Relaxed structures from a DFT study of these cases:
- an In vacancy with added 2 H near the interface of amorphous Al2O3 on amorphous In3GaZn2O8
- an In vacancy near the interface of amorphous Al2O3 on amorphous In3GaZn2O8

They can include metastable forms and reference structures, such as a clean host or a free molecule. Learned potentials proposed many of the starting structures, and made any amorphous part.

A periodic cell (Al52Ga10H2In29O158Zn20, charge +1), relaxed in r2SCAN:
271
Lattice="11 0 0 0 11 0 0 0 26.1985" pbc="T T T"
O 0.355 10.135 0.211
In 8.305 3.519 0.312
O 7.523 9.464 0.253
In 2.537 3.787 0.611
O 5.583 7.122 0.632
Zn 3.556 0.413 0.786
Zn 6.897 0.214 0.86
O 9.243 5.202 1.013
Ga 5.731 5.234 1.071
In 3.506 7.485 1.117
In 9.394 9.179 1.091
O 5.948 3.196 1.173
O 1.354 7.79 1.196
O 3.847 5.24 1.436
In 0.095 6.096 1.423
Zn 0.04 2.536 1.581
O 9.176 2.295 1.726
O 3.269 9.739 1.745
O 3.271 2.109 1.935
Zn 1.332 9.767 1.962
O 1.027 4.059 2.3
O 9.404 7.55 2.418
O 5.82 0.169 2.482
O 0.85 0.881 2.548
O 8.8 10.605 2.547
Zn 8.437 5.78 2.681
In 5.294 2.184 2.839
O 6.512 5.635 2.802
O 3.945 7.326 3.191
Ga 10.294 0.207 3.432
Zn 4.061 5.238 3.424
Ga 2.299 1.632 3.486
Zn 8.823 2.823 3.518
O 0.539 6.598 3.644
O 0.184 9.531 3.617
In 4.264 9.553 3.576
O 7.128 2.058 3.987
O 9.4 4.583 4.045
Ga 10.151 7.811 4.115
O 6.12 9.006 4.249
In 7.232 10.779 4.163
O 3.543 0.484 4.291
O 4.677 3.605 4.263
In 0.609 4.519 4.338
Zn 2.293 7.21 4.288
In 6.345 6.952 4.548
O 10.03 1.588 4.581
O 2.61 5.372 4.841
O 1.741 2.658 4.924
O 8.482 7.198 5.013
O 2.865 8.843 5.207
Zn 1.091 9.604 5.367
O 8.812 10.235 5.551
In 6.295 2.995 5.671
O 6.793 5.112 5.847
O 10.783 8.192 5.913
O 6.329 0.578 6.028
Zn 4.304 0.597 6.056
In 8.922 5.105 6.067
In 3.146 3.966 6.184
O 5.016 7.046 6.193
In 9.178 1.096 6.42
O 0.07 4.935 6.351
Zn 1.138 1.702 6.566
O 4.509 2.454 6.665
O 8.121 3.022 6.766
In 8.798 8.481 6.8
O 1.103 10.765 6.874
Zn 0.342 6.674 7.077
In 3.795 8.373 7.101
Zn 5.769 5.753 7.388
O 10.543 2.099 7.574
O 9.283 6.529 7.672
O 4.275 10.404 7.655
O 2.116 2.939 7.77
O 1.729 7.869 7.9
O 7.105 8.854 7.939
In 6.417 10.851 8.025
O 4.172 4.818 8.1
Ga 0.916 9.572 8.235
O 8.41 0.514 8.366
In 4.063 2.725 8.72
In 8.054 2.593 8.825
O 10.182 9.294 8.877
O 6.051 1.884 8.957
In 0.4 3.202 9.081
O 6.482 5.957 9.237
O 4.265 8.066 9.23
Zn 8.553 5.734 9.277
O 9.365 3.998 9.669
In 6.499 8.108 9.794
O 1.836 9.817 9.846
Zn 2.285 7.594 9.876
In 3.951 10.199 9.853
O 3.323 1.254 10.036
In 4.582 5.543 10.126
In 9.373 0.062 10.173
O 6.021 10.186 10.294
O 10.835 1.511 10.369
O 1.845 3.862 10.435
O 8.541 7.322 10.435
Ga 10.176 8.145 10.389
Zn 1.485 0.614 10.596
O 0.516 6.968 10.595
O 4.65 3.508 10.748
O 8.036 1.66 10.87
Zn 6.021 1.886 10.939
O 3.095 6.411 11.197
Ga 3.038 2.814 11.489
O 9.985 9.602 11.59
O 6.142 7.269 11.766
In 9.28 2.953 11.871
In 1.361 5.433 11.869
Zn 8.017 6.462 12.143
O 3.617 10.158 12.152
H 3.239 0.069 12.306
O 2.124 1.394 12.3
O 10.879 4.033 12.414
O 7.988 4.595 12.486
O 5.367 1.32 12.621
Zn 5.65 10.362 12.614
O 5.903 8.351 12.742
O 2.982 4.021 13.014
O 10.05 1.436 13.322
Ga 10.009 9.029 13.364
O 8.695 7.707 13.462
Ga 0.871 1.302 13.642
In 2.629 9.046 13.631
H 2.477 3.594 13.74
O 0.659 8.234 13.729
Zn 4.163 5.417 13.907
Ga 5.79 2.276 14.112
O 5.678 4.137 14.077
O 0.97 5.577 14.062
O 3.522 7.234 14.09
Al 10.976 4.153 14.161
Al 7.553 4.306 14.184
O 7.64 2.498 14.368
O 1.443 10.767 14.426
O 6.304 10.295 14.519
In 7.043 8.329 14.579
O 1.038 2.832 14.692
O 9.43 4.506 14.918
O 9.512 9.984 14.861
Al 0.757 6.998 15.014
In 9.064 1.119 15.182
O 7.311 5.754 15.323
O 3.086 9.246 15.7
O 5.206 1.571 15.767
O 10.19 7.214 15.854
Al 3.657 7.522 15.944
O 4.079 5.684 16.029
Al 8.995 5.904 15.962
O 5.621 7.615 15.994
Al 6.074 0.012 16.115
Al 1.829 10.417 16.166
O 1.917 6.798 16.288
Al 9.766 8.939 16.306
O 2.956 3.425 16.395
Al 5.801 5.783 16.434
Al 1.256 2.589 16.521
O 10.377 2.042 16.616
O 8.072 8.483 16.598
O 7.721 0.41 16.691
Al 2.427 5.103 16.71
O 2.012 1.026 16.819
Al 4.53 2.816 16.909
O 0.324 9.633 16.912
O 0.603 4.26 17.041
O 5.797 4.082 17.186
O 5.489 9.841 17.328
Al 9.807 3.511 17.448
O 8.889 5.071 17.503
Al 6.55 8.267 17.483
O 8.072 2.802 17.868
O 3.875 7.718 17.896
O 6.652 6.351 17.975
Al 7.29 4.367 18.134
O 2.61 10.197 18.214
Al 7.887 1.134 18.309
O 4.233 1.91 18.382
Al 4.119 9.38 18.35
O 2.537 5.252 18.472
Al 2.543 1.051 18.664
Al 0.852 9.566 18.653
O 1.417 2.503 18.752
Al 2.707 6.919 18.949
Al 1.103 4.322 19.091
O 6.479 0.534 19.199
O 10.203 3.439 19.241
O 1.324 7.95 19.172
O 6.822 8.529 19.234
O 9.328 0.8 19.311
O 10.152 9.046 19.26
Al 10.887 1.784 19.532
O 0.024 5.699 19.494
O 0.793 0.152 19.553
Al 7.212 6.792 19.683
Al 5.061 1.493 19.93
O 7.509 4.689 19.887
Al 10.666 7.402 19.922
Al 9.425 5.005 20.029
O 8.915 6.78 20.053
O 4.541 9.346 20.149
Al 6.383 9.962 20.32
Al 9.474 10.297 20.263
O 3.353 0.848 20.378
O 3.435 6.759 20.545
O 5.872 2.818 20.924
O 1.846 4.26 20.882
O 5.928 6.375 20.856
O 7.975 10.176 21.102
O 0.436 1.868 21.267
Al 6.1 4.627 21.302
Al 4.816 7.745 21.296
O 5.55 0.343 21.418
Al 0.947 0.156 21.45
Al 3.784 10.462 21.497
Al 2.938 5.464 21.618
O 0.147 7.406 21.64
O 2.075 9.805 21.565
O 9.767 4.647 21.738
O 10.41 10.369 21.74
O 6.173 8.746 21.97
Al 1.376 3.059 22.085
O 4.356 4.552 22.198
Al 6.414 1.695 22.261
Al 1.701 8.132 22.404
Al 0.146 5.747 22.566
O 3.63 8.262 22.588
O 8.108 2.14 22.697
Al 7.567 9.491 22.677
O 7.147 4.772 22.816
O 1.924 6.293 22.79
Al 8.704 3.867 22.915
O 2.771 2.368 22.98
O 0.692 4.045 23.315
O 3.951 10.879 23.332
Al 10.474 9.987 23.449
O 0.979 0.4 23.454
Al 4.117 3.385 23.515
O 9.004 8.858 23.497
O 5.561 2.357 23.688
O 7.023 10.968 23.652
Al 2.619 0.844 23.891
O 0.753 8.786 23.883
O 10.131 5.945 23.997
O 5.015 6.399 24.081
Al 8.332 1.212 24.245
Al 6.558 5.709 24.233
Al 4.124 7.852 24.215
Al 5.367 10.739 24.396
Al 9.304 7.368 24.488
O 9.787 0.285 24.58
O 9.278 3.499 24.563
O 7.582 7.058 24.84
O 5.363 9.035 24.834
Al 10.974 4.088 24.906
O 3.992 3.396 25.295
Al 0.468 0.71 25.366
O 2.811 8.033 25.366
O 2.295 0.745 25.578
Al 5.66 2.583 25.613
O 6.571 4.558 25.579
O 7.426 1.754 25.672
Al 1.019 8.443 25.654
O 0.354 2.458 25.821
Al 6.551 8.158 25.823
O 5.152 0.745 25.851
O 10.254 7.834 25.891
O 1.031 5.04 25.986

A periodic cell (Al52Ga10H2In29O158Zn20, charge +3, net moment 2 μB), relaxed in r2SCAN:
271
Lattice="11 0 0 0 11 0 0 0 26.1985" pbc="T T T"
O 0.335 10.087 0.221
In 8.296 3.524 0.322
O 7.516 9.478 0.256
In 2.551 3.786 0.649
O 5.553 7.128 0.647
Zn 3.562 0.389 0.793
Zn 6.897 0.233 0.856
O 9.22 5.204 1.028
Ga 5.726 5.238 1.082
In 3.478 7.471 1.135
In 9.378 9.148 1.099
O 5.927 3.204 1.169
O 1.325 7.752 1.196
In 0.083 6.053 1.432
O 3.841 5.242 1.453
Zn 0.044 2.51 1.607
O 9.179 2.286 1.714
O 3.258 9.707 1.743
O 3.261 2.09 1.934
Zn 1.325 9.733 1.974
O 1.017 4.055 2.301
O 9.401 7.537 2.432
O 5.803 0.173 2.464
O 0.847 0.857 2.537
O 8.802 10.593 2.546
Zn 8.428 5.774 2.702
In 5.288 2.183 2.832
O 6.501 5.631 2.812
O 3.929 7.317 3.21
Ga 10.296 0.189 3.429
Zn 4.066 5.245 3.442
Ga 2.287 1.609 3.485
Zn 8.829 2.821 3.507
O 0.185 9.517 3.632
In 4.257 9.532 3.579
O 0.535 6.585 3.663
O 7.132 2.062 3.962
O 9.404 4.575 4.056
Ga 10.153 7.801 4.129
In 7.232 10.772 4.128
O 6.13 8.996 4.207
O 3.501 0.444 4.292
O 4.663 3.593 4.266
Zn 2.283 7.2 4.312
In 0.607 4.513 4.358
In 6.353 6.957 4.549
O 10.039 1.58 4.566
O 1.735 2.644 4.921
O 2.607 5.363 4.859
O 8.486 7.194 5.031
O 2.871 8.828 5.235
Zn 1.098 9.597 5.378
In 6.296 2.987 5.647
O 8.784 10.238 5.572
O 6.793 5.101 5.838
O 6.283 0.562 5.949
O 10.785 8.191 5.934
Zn 4.265 0.576 6.044
In 8.92 5.109 6.073
In 3.157 3.931 6.164
O 5.074 7.093 6.229
In 9.203 1.102 6.406
O 0.059 4.929 6.379
Zn 1.149 1.686 6.57
O 4.519 2.421 6.656
O 8.11 3.001 6.765
In 8.799 8.484 6.812
O 1.127 10.755 6.89
Zn 0.344 6.671 7.09
In 3.793 8.37 7.122
Zn 5.79 5.747 7.378
O 10.553 2.091 7.578
O 9.261 6.536 7.694
O 4.309 10.404 7.694
O 2.129 2.92 7.771
O 1.736 7.859 7.929
In 6.44 10.87 7.911
O 7.128 8.899 8.002
O 4.189 4.783 8.05
Ga 0.924 9.564 8.248
O 8.415 0.512 8.351
In 4.073 2.675 8.7
In 8.054 2.579 8.818
O 10.184 9.289 8.887
O 6.05 1.807 8.963
In 0.411 3.213 9.065
Zn 8.525 5.725 9.281
O 6.452 5.97 9.256
O 4.282 8.066 9.254
O 9.358 3.996 9.669
In 6.476 8.091 9.8
Zn 2.262 7.635 9.915
O 1.857 9.81 9.861
In 3.988 10.201 9.888
In 4.499 5.516 10.037
O 3.331 1.241 10.051
In 9.376 0.062 10.155
O 10.833 1.523 10.376
O 1.863 3.866 10.431
Ga 10.151 8.142 10.393
O 8.501 7.313 10.477
Zn 1.484 0.613 10.593
O 0.495 6.972 10.623
O 6.002 10.055 10.593
O 4.657 3.509 10.711
O 8.034 1.66 10.866
Zn 6.04 1.94 10.949
O 3.106 6.427 11.202
Ga 3.061 2.802 11.483
O 9.989 9.614 11.583
In 9.324 2.932 11.839
In 1.371 5.428 11.86
O 6.158 7.184 11.892
Zn 8.168 6.396 12.183
O 3.615 10.177 12.192
H 3.221 0.087 12.334
O 2.124 1.399 12.299
O 10.883 4.054 12.421
O 8.032 4.564 12.508
O 5.325 1.4 12.618
Zn 5.645 10.441 12.589
O 5.772 8.08 12.816
O 3.003 4.025 13.008
O 10.053 1.436 13.317
O 8.671 7.772 13.426
Ga 10.022 9.075 13.358
Ga 0.873 1.316 13.635
In 2.599 9.068 13.63
H 2.497 3.595 13.731
O 0.649 8.234 13.729
Zn 4.168 5.413 13.908
O 3.628 7.287 14.049
Ga 5.787 2.321 14.109
O 5.705 4.179 14.094
O 0.992 5.587 14.072
Al 10.991 4.164 14.165
Al 7.582 4.306 14.206
O 7.636 2.505 14.391
O 1.409 10.768 14.421
O 6.283 10.259 14.46
In 7.105 8.338 14.644
O 1.044 2.839 14.69
O 9.492 9.986 14.867
O 9.453 4.503 14.957
Al 0.741 7.006 15.016
In 9.072 1.134 15.175
O 7.345 5.779 15.33
O 5.198 1.573 15.74
O 3.097 9.268 15.683
O 10.185 7.227 15.867
Al 3.691 7.557 15.935
O 4.092 5.712 16.008
Al 9.015 5.901 15.997
O 5.643 7.63 15.999
Al 6.063 0.014 16.07
Al 1.835 10.436 16.15
O 1.944 6.828 16.253
Al 9.775 8.962 16.321
O 2.965 3.448 16.377
Al 5.816 5.795 16.423
Al 1.267 2.597 16.514
O 10.389 2.038 16.612
O 8.084 8.505 16.633
O 7.706 0.414 16.656
Al 2.444 5.124 16.684
O 2.047 1.04 16.794
Al 4.539 2.829 16.882
O 0.337 9.652 16.902
O 0.607 4.273 17.043
O 5.805 4.096 17.166
O 5.497 9.856 17.311
Al 9.801 3.504 17.43
O 8.904 5.081 17.541
Al 6.55 8.278 17.502
O 8.07 2.808 17.85
O 3.887 7.75 17.878
O 6.655 6.362 17.978
Al 7.285 4.372 18.134
O 2.615 10.217 18.215
Al 7.881 1.133 18.279
Al 4.13 9.41 18.346
O 4.251 1.938 18.36
O 2.533 5.271 18.451
Al 2.573 1.078 18.634
Al 0.863 9.589 18.637
O 1.414 2.492 18.721
Al 2.716 6.941 18.907
Al 1.1 4.308 19.046
O 1.313 7.952 19.139
O 6.479 0.547 19.185
O 10.21 3.437 19.219
O 6.818 8.535 19.25
O 10.141 9.045 19.217
O 9.322 0.795 19.285
Al 10.884 1.775 19.514
O 0.039 5.691 19.523
O 0.778 0.143 19.561
Al 7.21 6.793 19.69
Al 10.654 7.397 19.808
Al 5.08 1.534 19.91
O 7.507 4.712 19.884
Al 9.414 4.98 20.003
O 8.932 6.782 20.054
O 4.537 9.376 20.15
Al 9.469 10.296 20.242
Al 6.382 9.986 20.316
O 3.361 0.9 20.352
O 3.443 6.777 20.502
O 1.839 4.217 20.839
O 5.868 2.855 20.922
O 5.929 6.394 20.875
O 7.976 10.18 21.098
O 0.414 1.862 21.26
Al 6.094 4.648 21.317
Al 4.805 7.762 21.303
Al 0.937 0.155 21.448
O 5.558 0.384 21.403
Al 2.922 5.444 21.5
Al 3.813 10.545 21.463
O 0.15 7.432 21.606
O 2.116 9.834 21.559
O 9.752 4.584 21.706
O 10.43 10.3 21.713
O 6.135 8.784 21.983
Al 1.37 3.044 22.072
O 4.302 4.573 22.189
Al 6.407 1.732 22.268
Al 1.75 8.244 22.439
Al 0.022 5.649 22.565
O 1.751 6.333 22.566
O 3.596 8.174 22.624
O 8.097 2.16 22.719
Al 7.544 9.513 22.676
O 7.134 4.787 22.83
O 2.75 2.365 22.99
Al 8.691 3.888 22.953
O 0.696 4.057 23.316
O 3.955 10.877 23.302
O 0.969 0.387 23.429
Al 10.451 9.993 23.443
Al 4.09 3.403 23.523
O 8.984 8.874 23.477
O 5.543 2.391 23.683
O 7.008 10.977 23.657
Al 2.612 0.823 23.883
O 9.947 5.983 23.866
O 0.74 8.786 23.87
O 4.974 6.355 24.108
Al 8.326 1.214 24.256
Al 6.54 5.719 24.253
Al 4.124 7.827 24.257
Al 5.353 10.738 24.397
Al 9.232 7.395 24.484
O 9.784 0.276 24.577
O 9.317 3.47 24.577
O 7.524 7.096 24.849
Al 0.035 3.909 24.943
O 5.327 9.038 24.856
O 3.968 3.399 25.3
Al 0.477 0.634 25.386
O 2.767 7.973 25.355
O 2.3 0.64 25.562
Al 5.644 2.59 25.612
O 6.578 4.566 25.589
O 7.415 1.764 25.672
Al 0.988 8.409 25.661
O 5.138 0.755 25.838
O 0.393 2.368 25.842
O 10.229 7.809 25.864
Al 6.521 8.181 25.86
O 1.005 4.981 25.968

A periodic cell (Al52Ga10H2In29O158Zn20, charge +2, net moment 1 μB), relaxed in r2SCAN:
271
Lattice="11 0 0 0 11 0 0 0 26.1985" pbc="T T T"
O 7.525 9.488 0.248
O 0.322 10.075 0.214
In 8.247 3.532 0.389
O 5.545 7.159 0.641
In 2.544 3.765 0.654
Zn 6.933 0.253 0.831
Zn 3.585 0.367 0.783
O 9.205 5.199 1.035
Ga 5.72 5.269 1.069
In 3.469 7.473 1.119
In 9.389 9.138 1.06
O 5.957 3.212 1.176
O 1.319 7.747 1.175
O 3.84 5.234 1.444
In 0.072 6.053 1.405
Zn 0.04 2.449 1.629
O 9.172 2.261 1.723
O 3.26 9.7 1.75
O 3.277 2.062 1.941
Zn 1.324 9.728 1.962
O 1.024 4 2.292
O 5.836 0.157 2.448
O 9.427 7.524 2.393
O 8.822 10.562 2.544
O 0.851 0.808 2.569
Zn 8.433 5.772 2.721
In 5.306 2.161 2.825
O 6.501 5.635 2.8
O 3.927 7.294 3.195
Zn 4.073 5.215 3.434
Ga 10.292 0.128 3.483
Ga 2.31 1.562 3.489
Zn 8.839 2.774 3.524
O 0.548 6.539 3.626
O 0.208 9.468 3.631
In 4.252 9.495 3.581
O 7.136 2.021 3.984
O 9.41 4.538 4.041
Ga 10.181 7.768 4.09
In 7.234 10.739 4.124
O 6.121 8.972 4.232
O 3.546 0.417 4.298
O 4.68 3.567 4.265
In 0.617 4.472 4.332
Zn 2.29 7.155 4.303
O 10.056 1.555 4.59
In 6.346 6.927 4.553
O 2.61 5.315 4.845
O 1.743 2.598 4.918
O 8.503 7.141 4.972
O 2.865 8.785 5.225
Zn 1.103 9.554 5.386
O 8.859 10.201 5.486
In 6.295 2.942 5.667
O 6.809 5.067 5.823
O 10.804 8.122 5.906
O 6.351 0.513 6.019
Zn 4.316 0.502 6.061
In 8.936 5.057 6.059
In 3.153 3.871 6.151
O 5.009 6.994 6.188
In 9.158 1.055 6.404
O 0.078 4.881 6.353
Zn 1.111 1.647 6.55
O 4.516 2.363 6.649
In 8.827 8.435 6.734
O 8.117 2.983 6.766
O 1.093 10.714 6.89
Zn 0.359 6.616 7.085
In 3.789 8.318 7.112
Zn 5.78 5.687 7.35
O 10.525 2.045 7.584
O 9.285 6.483 7.672
O 4.259 10.336 7.687
O 2.126 2.847 7.769
O 7.113 8.77 7.805
O 1.729 7.817 7.932
O 4.186 4.713 8.029
In 6.412 10.775 8.012
O 8.405 0.463 8.344
Ga 0.934 9.527 8.254
In 4.064 2.605 8.702
In 8.05 2.542 8.815
O 10.189 9.254 8.886
O 6.056 1.828 8.969
In 0.424 3.117 9.081
O 6.468 5.895 9.231
O 4.287 7.933 9.226
Zn 8.553 5.668 9.255
In 6.504 8.024 9.644
O 9.368 3.941 9.687
Zn 2.288 7.601 9.933
O 1.856 9.747 9.874
In 4.484 5.46 9.992
In 3.998 10.111 9.959
In 9.375 0.031 10.136
O 3.361 1.185 10.099
O 6.101 10.068 10.127
O 10.862 1.447 10.392
O 1.871 3.804 10.432
Ga 10.166 8.111 10.382
O 8.521 7.263 10.454
O 0.51 6.945 10.632
Zn 1.522 0.521 10.676
O 4.647 3.471 10.727
O 8.034 1.621 10.872
Zn 6.03 1.869 10.949
O 3.131 6.365 11.212
Ga 3.073 2.721 11.495
O 9.977 9.586 11.575
In 9.312 2.911 11.835
In 1.381 5.375 11.826
O 6.252 7.265 11.86
O 3.769 9.741 12.095
Zn 8.239 6.369 12.171
O 2.074 1.387 12.331
O 10.871 4.033 12.427
O 8.027 4.552 12.517
O 5.316 1.43 12.667
O 6.017 8.224 12.741
Zn 5.265 10.53 12.946
O 2.971 3.963 13.035
O 10.012 1.435 13.341
H 4.258 7.596 13.295
O 8.705 7.734 13.443
Ga 9.988 9.09 13.351
Ga 0.83 1.384 13.642
In 2.441 9.356 13.553
H 2.423 3.531 13.732
O 0.642 8.307 13.714
O 3.626 7.25 13.942
Zn 4.106 5.237 14.014
O 0.967 5.642 14.013
O 5.726 4.173 14.124
Ga 5.817 2.327 14.167
Al 10.982 4.212 14.166
Al 7.602 4.326 14.226
O 7.652 2.525 14.446
O 1.313 10.862 14.52
O 6.268 10.29 14.57
O 1.04 2.894 14.696
In 7.182 8.398 14.682
O 9.444 4.553 14.945
O 9.429 9.966 14.877
Al 0.729 7.054 14.97
In 9.079 1.143 15.218
O 7.34 5.816 15.329
O 3.083 9.299 15.578
O 5.205 1.598 15.798
O 10.195 7.258 15.86
Al 3.69 7.613 15.943
O 4.087 5.761 15.984
Al 9.011 5.943 16
O 5.633 7.676 15.969
Al 6.071 0.052 16.172
O 1.966 6.873 16.164
Al 1.859 10.47 16.224
O 2.977 3.503 16.369
Al 5.816 5.831 16.421
Al 9.782 8.977 16.357
Al 1.276 2.648 16.527
O 10.4 2.079 16.618
O 7.731 0.419 16.708
Al 2.404 5.17 16.691
O 8.09 8.502 16.669
O 2.063 1.099 16.817
Al 4.526 2.863 16.929
O 0.334 9.68 16.917
O 0.611 4.332 16.984
O 5.795 4.134 17.168
O 5.476 9.861 17.345
Al 9.809 3.548 17.433
O 8.883 5.106 17.527
Al 6.536 8.29 17.522
O 8.07 2.832 17.846
O 3.857 7.77 17.873
O 6.628 6.407 17.971
Al 7.279 4.388 18.14
O 2.613 10.229 18.145
Al 7.89 1.17 18.322
O 4.239 1.983 18.407
O 2.526 5.319 18.445
Al 4.117 9.42 18.386
Al 2.549 1.111 18.673
O 1.425 2.57 18.723
Al 0.852 9.613 18.663
Al 2.716 6.966 18.972
Al 1.109 4.375 19.105
O 6.469 0.573 19.18
O 10.216 3.479 19.206
O 1.331 7.999 19.164
O 10.149 9.091 19.239
O 9.341 0.836 19.301
O 6.801 8.558 19.261
O 0.021 5.753 19.44
O 0.827 0.208 19.526
Al 10.895 1.827 19.521
Al 7.199 6.812 19.703
O 7.498 4.741 19.875
Al 10.657 7.441 19.91
Al 5.074 1.547 19.959
Al 9.424 5.044 19.981
O 8.912 6.819 20.03
O 4.521 9.377 20.158
Al 6.368 10.004 20.334
Al 9.46 10.332 20.257
O 3.351 0.885 20.366
O 3.428 6.787 20.562
O 1.831 4.305 20.89
O 5.92 6.405 20.879
O 5.891 2.853 20.954
O 7.965 10.225 21.092
O 0.445 1.902 21.247
Al 6.104 4.651 21.34
Al 4.813 7.775 21.331
O 5.55 0.389 21.401
Al 0.951 0.191 21.459
O 2.074 9.833 21.542
Al 3.782 10.509 21.494
O 0.135 7.44 21.623
O 9.819 4.644 21.652
Al 2.922 5.502 21.653
O 10.412 10.398 21.717
O 6.154 8.81 21.979
Al 1.351 3.098 22.093
O 4.34 4.584 22.216
Al 6.472 1.71 22.309
Al 1.683 8.164 22.401
Al 0.087 5.77 22.547
O 3.601 8.277 22.599
O 8.139 2.29 22.695
Al 7.54 9.587 22.686
O 7.157 4.858 22.838
O 1.864 6.307 22.808
O 2.742 2.412 23.003
Al 8.785 4.079 22.982
O 0.623 4.05 23.337
O 3.958 10.922 23.307
O 0.988 0.423 23.425
Al 10.438 10.012 23.429
Al 4.108 3.411 23.53
O 8.965 8.908 23.486
O 7.009 0.093 23.595
O 5.557 2.403 23.698
O 9.805 5.896 23.792
Al 2.621 0.861 23.889
O 0.725 8.813 23.866
O 4.973 6.436 24.084
Al 6.52 5.762 24.248
Al 4.105 7.901 24.23
Al 8.484 1.474 24.267
Al 9.216 7.385 24.436
Al 5.381 10.802 24.375
O 9.805 0.325 24.569
O 9.311 3.366 24.607
O 5.344 9.095 24.833
O 7.518 7.118 24.857
Al 0.039 3.857 24.966
O 3.971 3.398 25.312
Al 0.494 0.617 25.374
O 2.78 8.04 25.363
O 2.313 0.622 25.565
Al 5.653 2.598 25.61
O 6.554 4.602 25.588
Al 0.99 8.412 25.633
O 7.426 1.793 25.673
O 5.154 0.774 25.847
O 10.238 7.766 25.817
Al 6.51 8.211 25.843
O 0.427 2.341 25.872
O 0.983 4.963 25.976
